Relaxed structures from a DFT study of Ta(HN(CH3)2)(N(CH3)2)(NH) adsorbed on N-terminated ε-TaN(10-11)

They can include metastable forms and reference structures, such as a clean host or a free molecule. Learned potentials proposed many of the starting structures, and made any amorphous part.

A slab (C4H14N51Ta49), relaxed in rev-vdW-DF2 with the first 56 atoms held:
118
Lattice="10.7408 0 0 0 10.4199 0 0 0 27.5" pbc="T T F"
N 3.712 1.023 6
N 9.083 3.628 6
N 3.712 6.233 6
N 9.083 8.838 6
Ta 5.541 0 6.553
Ta 0.17 2.605 6.553
Ta 5.541 5.21 6.553
Ta 0.17 7.815 6.553
Ta 2.224 0 6.961
N 7.594 0.559 6.961
Ta 7.594 2.605 6.961
N 2.224 3.164 6.961
Ta 2.224 5.21 6.961
N 7.594 5.769 6.961
Ta 7.594 7.815 6.961
N 2.224 8.374 6.961
Ta 9.648 0 7.369
Ta 4.277 2.605 7.369
Ta 9.648 5.21 7.369
Ta 4.277 7.815 7.369
N 0.735 1.023 7.922
N 6.106 3.628 7.922
N 0.735 6.233 7.922
N 6.106 8.838 7.922
N 5.292 1.023 8.447
N 10.662 3.628 8.447
N 5.292 6.233 8.447
N 10.662 8.838 8.447
Ta 7.12 0 9
Ta 1.75 2.605 9
Ta 7.12 5.21 9
Ta 1.75 7.815 9
Ta 3.803 0 9.408
N 9.174 0.559 9.408
Ta 9.174 2.605 9.408
N 3.803 3.164 9.408
Ta 3.803 5.21 9.408
N 9.174 5.769 9.408
Ta 9.174 7.815 9.408
N 3.803 8.374 9.408
Ta 0.486 0 9.816
Ta 5.857 2.605 9.816
Ta 0.486 5.21 9.816
Ta 5.857 7.815 9.816
N 2.315 1.023 10.369
N 7.685 3.628 10.369
N 2.315 6.233 10.369
N 7.685 8.838 10.369
N 6.872 1.023 10.894
N 1.501 3.628 10.894
N 6.872 6.233 10.894
N 1.501 8.838 10.894
Ta 8.7 0 11.447
Ta 3.33 2.605 11.447
Ta 8.7 5.21 11.447
Ta 3.33 7.815 11.447
N 5.391 3.176 11.815
Ta 0.016 7.807 11.848
N 0.011 0.559 11.855
Ta 0.02 2.6 11.855
Ta 5.38 5.21 11.859
N 0.017 5.765 11.864
N 5.381 8.367 11.868
Ta 5.391 10.408 11.861
Ta 2.071 -0.001 12.267
Ta 7.445 2.596 12.262
Ta 2.073 5.22 12.275
Ta 7.435 7.813 12.265
N 3.904 1.02 12.812
N 9.28 3.632 12.799
N 3.885 6.24 12.814
N 9.268 8.835 12.789
N 8.406 0.985 13.344
N 3.063 3.594 13.324
N 8.415 6.215 13.329
N 3.038 8.815 13.354
Ta 10.325 0.021 13.923
Ta 4.984 2.598 13.863
Ta 10.348 5.232 13.947
Ta 4.965 7.802 13.947
Ta 6.869 5.204 14.249
Ta 6.849 -0.001 14.291
N 1.597 0.597 14.275
Ta 1.536 2.606 14.341
N 7.006 3.189 14.313
N 1.61 5.828 14.295
Ta 1.479 7.824 14.267
N 6.988 8.407 14.321
Ta 9.123 2.621 14.599
Ta 9.087 7.849 14.595
Ta 3.696 5.119 14.671
Ta 3.653 10.416 14.668
N 10.734 3.587 15.187
N 5.37 6.14 15.167
N 10.728 8.805 15.168
N 5.4 1.04 15.301
N 2.874 3.822 16.182
H 6.707 3.068 16.434
Ta 4.162 2.317 16.464
H 1.189 1.12 16.747
N 3.205 0.408 16.805
H 2.117 4.099 16.826
N 6.127 2.986 17.3
H 5.709 5.071 17.308
H 5.038 9.869 17.334
C 1.838 0.475 17.355
H 1.379 9.891 17.358
H 6.895 1.034 17.586
C 4.024 10.009 17.729
H 3.567 9.009 17.833
C 6.096 4.302 17.99
C 6.768 1.959 18.161
H 7.114 4.587 18.307
H 1.864 0.867 18.391
H 7.759 2.314 18.492
H 4.072 0.058 18.734
H 5.451 4.226 18.877
H 6.138 1.774 19.044

A slab (C4H14N51Ta49), relaxed in rev-vdW-DF2 with the first 56 atoms held:
118
Lattice="10.7408 0 0 0 10.4199 0 0 0 27.5" pbc="T T F"
N 3.712 1.023 6
N 9.083 3.628 6
N 3.712 6.233 6
N 9.083 8.838 6
Ta 5.541 0 6.553
Ta 0.17 2.605 6.553
Ta 5.541 5.21 6.553
Ta 0.17 7.815 6.553
Ta 2.224 0 6.961
N 7.594 0.559 6.961
Ta 7.594 2.605 6.961
N 2.224 3.164 6.961
Ta 2.224 5.21 6.961
N 7.594 5.769 6.961
Ta 7.594 7.815 6.961
N 2.224 8.374 6.961
Ta 9.648 0 7.369
Ta 4.277 2.605 7.369
Ta 9.648 5.21 7.369
Ta 4.277 7.815 7.369
N 0.735 1.023 7.922
N 6.106 3.628 7.922
N 0.735 6.233 7.922
N 6.106 8.838 7.922
N 5.292 1.023 8.447
N 10.662 3.628 8.447
N 5.292 6.233 8.447
N 10.662 8.838 8.447
Ta 7.12 0 9
Ta 1.75 2.605 9
Ta 7.12 5.21 9
Ta 1.75 7.815 9
Ta 3.803 0 9.408
N 9.174 0.559 9.408
Ta 9.174 2.605 9.408
N 3.803 3.164 9.408
Ta 3.803 5.21 9.408
N 9.174 5.769 9.408
Ta 9.174 7.815 9.408
N 3.803 8.374 9.408
Ta 0.486 0 9.816
Ta 5.857 2.605 9.816
Ta 0.486 5.21 9.816
Ta 5.857 7.815 9.816
N 2.315 1.023 10.369
N 7.685 3.628 10.369
N 2.315 6.233 10.369
N 7.685 8.838 10.369
N 6.872 1.023 10.894
N 1.501 3.628 10.894
N 6.872 6.233 10.894
N 1.501 8.838 10.894
Ta 8.7 0 11.447
Ta 3.33 2.605 11.447
Ta 8.7 5.21 11.447
Ta 3.33 7.815 11.447
Ta 0.016 2.597 11.847
N 5.391 8.386 11.815
Ta 5.38 0 11.859
N 0.017 0.555 11.864
N 5.381 3.158 11.868
Ta 5.391 5.198 11.861
N 0.011 5.769 11.855
Ta 0.02 7.81 11.855
Ta 2.074 0.01 12.275
Ta 7.435 2.603 12.265
Ta 2.071 5.209 12.267
Ta 7.445 7.806 12.262
N 3.885 1.03 12.814
N 9.268 3.625 12.789
N 3.904 6.23 12.812
N 9.28 8.841 12.799
N 8.415 1.005 13.329
N 8.406 6.194 13.344
N 3.063 8.804 13.325
N 3.038 3.605 13.354
Ta 10.348 0.022 13.947
Ta 4.965 2.592 13.947
Ta 10.325 5.231 13.922
Ta 4.984 7.808 13.863
Ta 6.869 10.414 14.249
N 1.61 0.618 14.295
Ta 1.479 2.614 14.267
N 6.988 3.197 14.321
Ta 6.849 5.209 14.291
N 1.597 5.807 14.274
Ta 1.536 7.815 14.341
N 7.006 8.399 14.313
Ta 9.087 2.639 14.595
Ta 9.123 7.83 14.599
Ta 3.654 5.206 14.669
Ta 3.696 10.329 14.672
N 5.37 0.93 15.166
N 10.728 3.595 15.169
N 10.734 8.797 15.187
N 5.4 6.25 15.301
N 2.876 9.033 16.183
H 6.711 8.262 16.434
Ta 4.161 7.526 16.464
H 1.194 6.337 16.748
N 3.206 5.617 16.806
H 2.119 9.309 16.828
H 5.036 4.652 17.336
N 6.128 8.187 17.301
H 5.722 10.274 17.305
H 1.375 4.686 17.356
C 1.839 5.688 17.355
H 6.883 6.231 17.591
C 4.02 4.792 17.729
H 3.561 3.793 17.828
C 6.107 9.504 17.987
C 6.759 7.157 18.165
H 7.127 9.784 18.301
H 1.865 6.079 18.391
H 7.752 7.504 18.499
H 4.068 5.258 18.735
H 5.463 9.434 18.875
H 6.125 6.977 19.045

A slab (C4H14N51Ta49, net moment 0.3 μB), relaxed in rev-vdW-DF2 with the first 56 atoms held:
118
Lattice="10.7408 0 0 0 10.4199 0 0 0 27.5" pbc="T T F"
N 3.712 1.023 6
N 9.083 3.628 6
N 3.712 6.233 6
N 9.083 8.838 6
Ta 5.541 0 6.553
Ta 0.17 2.605 6.553
Ta 5.541 5.21 6.553
Ta 0.17 7.815 6.553
Ta 2.224 0 6.961
N 7.594 0.559 6.961
Ta 7.594 2.605 6.961
N 2.224 3.164 6.961
Ta 2.224 5.21 6.961
N 7.594 5.769 6.961
Ta 7.594 7.815 6.961
N 2.224 8.374 6.961
Ta 9.648 0 7.369
Ta 4.277 2.605 7.369
Ta 9.648 5.21 7.369
Ta 4.277 7.815 7.369
N 0.735 1.023 7.922
N 6.106 3.628 7.922
N 0.735 6.233 7.922
N 6.106 8.838 7.922
N 5.292 1.023 8.447
N 10.662 3.628 8.447
N 5.292 6.233 8.447
N 10.662 8.838 8.447
Ta 7.12 0 9
Ta 1.75 2.605 9
Ta 7.12 5.21 9
Ta 1.75 7.815 9
Ta 3.803 0 9.408
N 9.174 0.559 9.408
Ta 9.174 2.605 9.408
N 3.803 3.164 9.408
Ta 3.803 5.21 9.408
N 9.174 5.769 9.408
Ta 9.174 7.815 9.408
N 3.803 8.374 9.408
Ta 0.486 0 9.816
Ta 5.857 2.605 9.816
Ta 0.486 5.21 9.816
Ta 5.857 7.815 9.816
N 2.315 1.023 10.369
N 7.685 3.628 10.369
N 2.315 6.233 10.369
N 7.685 8.838 10.369
N 6.872 1.023 10.894
N 1.501 3.628 10.894
N 6.872 6.233 10.894
N 1.501 8.838 10.894
Ta 8.7 0 11.447
Ta 3.33 2.605 11.447
Ta 8.7 5.21 11.447
Ta 3.33 7.815 11.447
Ta 0.021 2.593 11.847
N 5.389 3.175 11.816
Ta 0.017 7.805 11.848
N 0.008 0.552 11.854
Ta 5.381 5.208 11.856
N 0.017 5.764 11.863
N 5.383 8.375 11.864
Ta 5.385 10.417 11.864
Ta 7.446 2.595 12.259
Ta 2.081 5.223 12.277
Ta 7.435 7.816 12.265
Ta 2.069 10.413 12.262
N 3.892 1.026 12.807
N 9.289 3.624 12.793
N 3.894 6.243 12.814
N 9.265 8.832 12.788
N 8.395 0.98 13.347
N 3.039 3.599 13.323
N 8.414 6.211 13.335
N 3.048 8.813 13.361
Ta 10.318 0.01 13.919
Ta 4.99 2.621 13.874
Ta 10.36 5.219 13.946
Ta 4.985 7.801 13.938
Ta 6.814 0.031 14.306
N 1.583 0.549 14.274
N 7.021 3.181 14.298
Ta 6.88 5.193 14.261
N 1.618 5.825 14.296
Ta 1.476 7.818 14.26
N 6.995 8.432 14.32
Ta 1.548 2.56 14.355
Ta 9.117 2.622 14.594
Ta 9.082 7.844 14.594
Ta 3.637 0.024 14.669
Ta 3.726 5.119 14.699
N 0.011 3.564 15.181
N 5.394 6.162 15.156
N 10.723 8.789 15.167
N 5.364 1.093 15.304
Ta 3.902 2.36 16.401
N 2.977 4.1 16.357
H 6.961 2.861 16.828
H 2.11 4.389 16.831
N 3.265 0.282 16.852
H 1.234 0.913 16.861
H 5.144 9.781 17.256
C 1.907 0.245 17.419
H 1.48 9.648 17.364
H 3.732 8.77 17.616
H 6.159 4.172 17.742
C 4.118 9.804 17.652
C 6.544 3.144 17.807
H 5.792 1.264 18.096
N 5.426 2.223 18.127
H 1.921 0.561 18.482
H 7.332 3.097 18.578
H 4.138 10.118 18.718
C 4.86 2.486 19.466
H 4.422 3.494 19.473
H 4.072 1.755 19.683
H 5.634 2.431 20.251

A slab (C4H14N51Ta49), relaxed in rev-vdW-DF2 with the first 56 atoms held:
118
Lattice="10.7408 0 0 0 10.4199 0 0 0 27.5" pbc="T T F"
N 3.712 1.023 6
N 9.083 3.628 6
N 3.712 6.233 6
N 9.083 8.838 6
Ta 5.541 0 6.553
Ta 0.17 2.605 6.553
Ta 5.541 5.21 6.553
Ta 0.17 7.815 6.553
Ta 2.224 0 6.961
N 7.594 0.559 6.961
Ta 7.594 2.605 6.961
N 2.224 3.164 6.961
Ta 2.224 5.21 6.961
N 7.594 5.769 6.961
Ta 7.594 7.815 6.961
N 2.224 8.374 6.961
Ta 9.648 0 7.369
Ta 4.277 2.605 7.369
Ta 9.648 5.21 7.369
Ta 4.277 7.815 7.369
N 0.735 1.023 7.922
N 6.106 3.628 7.922
N 0.735 6.233 7.922
N 6.106 8.838 7.922
N 5.292 1.023 8.447
N 10.662 3.628 8.447
N 5.292 6.233 8.447
N 10.662 8.838 8.447
Ta 7.12 0 9
Ta 1.75 2.605 9
Ta 7.12 5.21 9
Ta 1.75 7.815 9
Ta 3.803 0 9.408
N 9.174 0.559 9.408
Ta 9.174 2.605 9.408
N 3.803 3.164 9.408
Ta 3.803 5.21 9.408
N 9.174 5.769 9.408
Ta 9.174 7.815 9.408
N 3.803 8.374 9.408
Ta 0.486 0 9.816
Ta 5.857 2.605 9.816
Ta 0.486 5.21 9.816
Ta 5.857 7.815 9.816
N 2.315 1.023 10.369
N 7.685 3.628 10.369
N 2.315 6.233 10.369
N 7.685 8.838 10.369
N 6.872 1.023 10.894
N 1.501 3.628 10.894
N 6.872 6.233 10.894
N 1.501 8.838 10.894
Ta 8.7 0 11.447
Ta 3.33 2.605 11.447
Ta 8.7 5.21 11.447
Ta 3.33 7.815 11.447
N 0.008 0.563 11.845
Ta 0.019 2.599 11.857
N 5.392 3.143 11.864
Ta 5.401 5.183 11.851
N 0.016 5.765 11.856
Ta 0.025 7.805 11.862
N 5.377 8.368 11.851
Ta 5.376 10.414 11.859
Ta 7.452 2.612 12.279
Ta 2.078 5.216 12.261
Ta 7.426 7.807 12.261
Ta 2.06 10.411 12.279
N 3.886 1.019 12.812
N 9.277 3.626 12.808
N 3.92 6.223 12.785
N 9.252 8.826 12.78
N 3.068 3.621 13.308
N 8.416 6.212 13.332
N 3.055 8.805 13.346
N 8.393 0.991 13.375
Ta 4.99 2.586 13.944
Ta 10.344 5.231 13.931
Ta 4.974 7.803 13.923
Ta 10.269 10.394 13.874
N 1.578 0.624 14.313
Ta 1.536 2.666 14.257
N 7.023 3.189 14.338
Ta 6.881 5.201 14.278
N 1.666 5.798 14.327
Ta 1.524 7.805 14.297
N 6.992 8.36 14.342
Ta 6.832 10.379 14.27
Ta 3.736 5.232 14.591
Ta 9.073 7.834 14.589
Ta 9.105 2.629 14.663
Ta 3.653 10.381 14.71
N 0.055 3.629 15.137
N 5.381 0.953 15.162
N 5.379 6.172 15.176
N 10.723 8.787 15.373
N 10.01 1.001 15.815
H 9.188 0.503 16.216
Ta 1.049 10.23 16.198
N 3.084 0.035 16.912
H 2.478 2.073 17.151
H 3.765 8.471 17.235
H 4.208 1.787 17.396
C 3.207 1.353 17.571
H 4.95 9.743 17.649
C 3.877 9.472 17.671
H 0.367 7.496 17.802
H 9.879 9.493 17.912
N 0.124 9.557 18.209
C 0.526 8.194 18.635
H 3.037 1.264 18.661
H 3.555 9.452 18.734
H 1.591 8.2 18.902
H 10.595 1.095 18.959
C 0.194 0.114 19.317
H 10.678 7.863 19.508
H 1.235 0.197 19.655
H 10.31 10.219 20.17
